Relaxed structures: Zr2VFe3

Hydrostatic pressure was applied to Zr2VFe3. The atoms and the lattice relaxed at each pressure.

Zr2VFe3 (R-3m), spin-polarized, relaxed in LDA (Quantum ESPRESSO) (doubtful):
{"group": "R-3m", "cell": {"a": 5.023, "c": 11.136}, "sites": [["Fe", "9d", 0, 0.5, 0.5], ["V", "3a", 0, 0, 0], ["Zr", "6c", 0, 0, 0.3736]]}

Zr2VFe3 (R-3m), spin-polarized, relaxed in MS-PBEl (VASP) (doubtful):
{"group": "R-3m", "cell": {"a": 5.046, "c": 12.092}, "sites": [["Fe", "9d", 0, 0.5, 0.5], ["V", "3a", 0, 0, 0], ["Zr", "6c", 0, 0, 0.3758]]}

Zr2VFe3 (R-3m), at 4 GPa, spin-polarized, relaxed in r2SCAN (our DFT code) (doubtful):
{"group": "R-3m", "cell": {"a": 5.045, "c": 12.157}, "sites": [["Fe", "9d", 0, 0.5, 0.5], ["V", "3a", 0, 0, 0], ["Zr", "6c", 0, 0, 0.3754]]}

Zr2VFe3 (R-3m), at 4 GPa, spin-polarized, relaxed in PBEsol (our DFT code):
{"group": "R-3m", "cell": {"a": 5.016, "c": 11.324}, "sites": [["Fe", "9d", 0, 0.5, 0.5], ["V", "3a", 0, 0, 0], ["Zr", "6c", 0, 0, 0.3743]]}

Zr2VFe3 (R-3m), at 4 GPa, spin-polarized, relaxed in r2SCAN+rVV10 (our DFT code) (doubtful):
{"group": "R-3m", "cell": {"a": 5.027, "c": 12.109}, "sites": [["Fe", "9d", 0, 0.5, 0.5], ["V", "3a", 0, 0, 0], ["Zr", "6c", 0, 0, 0.3754]]}

Zr2VFe3 (R-3m), at 8 GPa, spin-polarized, relaxed in r2SCAN (our DFT code) (doubtful):
{"group": "R-3m", "cell": {"a": 5.002, "c": 12.031}, "sites": [["Fe", "9d", 0, 0.5, 0.5], ["V", "3a", 0, 0, 0], ["Zr", "6c", 0, 0, 0.3755]]}

Zr2VFe3 (R-3m), at 8 GPa, spin-polarized, relaxed in PBEsol (our DFT code):
{"group": "R-3m", "cell": {"a": 4.989, "c": 11.223}, "sites": [["Fe", "9d", 0, 0.5, 0.5], ["V", "3a", 0, 0, 0], ["Zr", "6c", 0, 0, 0.3745]]}

Zr2VFe3 (R-3m), at 8 GPa, spin-polarized, relaxed in r2SCAN+rVV10 (our DFT code) (doubtful):
{"group": "R-3m", "cell": {"a": 4.985, "c": 11.986}, "sites": [["Fe", "9d", 0, 0.5, 0.5], ["V", "3a", 0, 0, 0], ["Zr", "6c", 0, 0, 0.3756]]}

Zr2VFe3 (R-3m), at 12 GPa, spin-polarized, relaxed in r2SCAN (our DFT code) (doubtful):
{"group": "R-3m", "cell": {"a": 4.964, "c": 11.916}, "sites": [["Fe", "9d", 0, 0.5, 0.5], ["V", "3a", 0, 0, 0], ["Zr", "6c", 0, 0, 0.3756]]}

Zr2VFe3 (R-3m), at 12 GPa, spin-polarized, relaxed in PBEsol (our DFT code):
{"group": "R-3m", "cell": {"a": 4.964, "c": 11.132}, "sites": [["Fe", "9d", 0, 0.5, 0.5], ["V", "3a", 0, 0, 0], ["Zr", "6c", 0, 0, 0.3746]]}

Zr2VFe3 (R-3m), at 12 GPa, spin-polarized, relaxed in r2SCAN+rVV10 (our DFT code) (doubtful):
{"group": "R-3m", "cell": {"a": 4.949, "c": 11.874}, "sites": [["Fe", "9d", 0, 0.5, 0.5], ["V", "3a", 0, 0, 0], ["Zr", "6c", 0, 0, 0.3757]]}

Zr2VFe3 (R-3m), at 16 GPa, spin-polarized, relaxed in r2SCAN (our DFT code) (doubtful):
{"group": "R-3m", "cell": {"a": 4.931, "c": 11.81}, "sites": [["Fe", "9d", 0, 0.5, 0.5], ["V", "3a", 0, 0, 0], ["Zr", "6c", 0, 0, 0.3757]]}

Zr2VFe3 (R-3m), at 16 GPa, spin-polarized, relaxed in PBEsol (our DFT code):
{"group": "R-3m", "cell": {"a": 4.941, "c": 11.049}, "sites": [["Fe", "9d", 0, 0.5, 0.5], ["V", "3a", 0, 0, 0], ["Zr", "6c", 0, 0, 0.3748]]}

Zr2VFe3 (R-3m), at 16 GPa, spin-polarized, relaxed in LDA (Quantum ESPRESSO) (doubtful):
{"group": "R-3m", "cell": {"a": 4.925, "c": 10.81}, "sites": [["Fe", "9d", 0, 0.5, 0.5], ["V", "3a", 0, 0, 0], ["Zr", "6c", 0, 0, 0.3742]]}

Zr2VFe3 (R-3m), at 16 GPa, spin-polarized, relaxed in r2SCAN+rVV10 (our DFT code) (doubtful):
{"group": "R-3m", "cell": {"a": 4.917, "c": 11.769}, "sites": [["Fe", "9d", 0, 0.5, 0.5], ["V", "3a", 0, 0, 0], ["Zr", "6c", 0, 0, 0.3758]]}

Zr2VFe3 (R-3m), at 16 GPa, spin-polarized, relaxed in OFR2 (VASP):
{"group": "R-3m", "cell": {"a": 4.955, "c": 11.114}, "sites": [["Fe", "9d", 0, 0.5, 0.5], ["V", "3a", 0, 0, 0], ["Zr", "6c", 0, 0, 0.3745]]}

Zr2VFe3 (R-3m), at 16 GPa, spin-polarized, relaxed in MS-PBEl (VASP) (doubtful):
{"group": "R-3m", "cell": {"a": 4.991, "c": 11.109}, "sites": [["Fe", "9d", 0, 0.5, 0.5], ["V", "3a", 0, 0, 0], ["Zr", "6c", 0, 0, 0.3741]]}
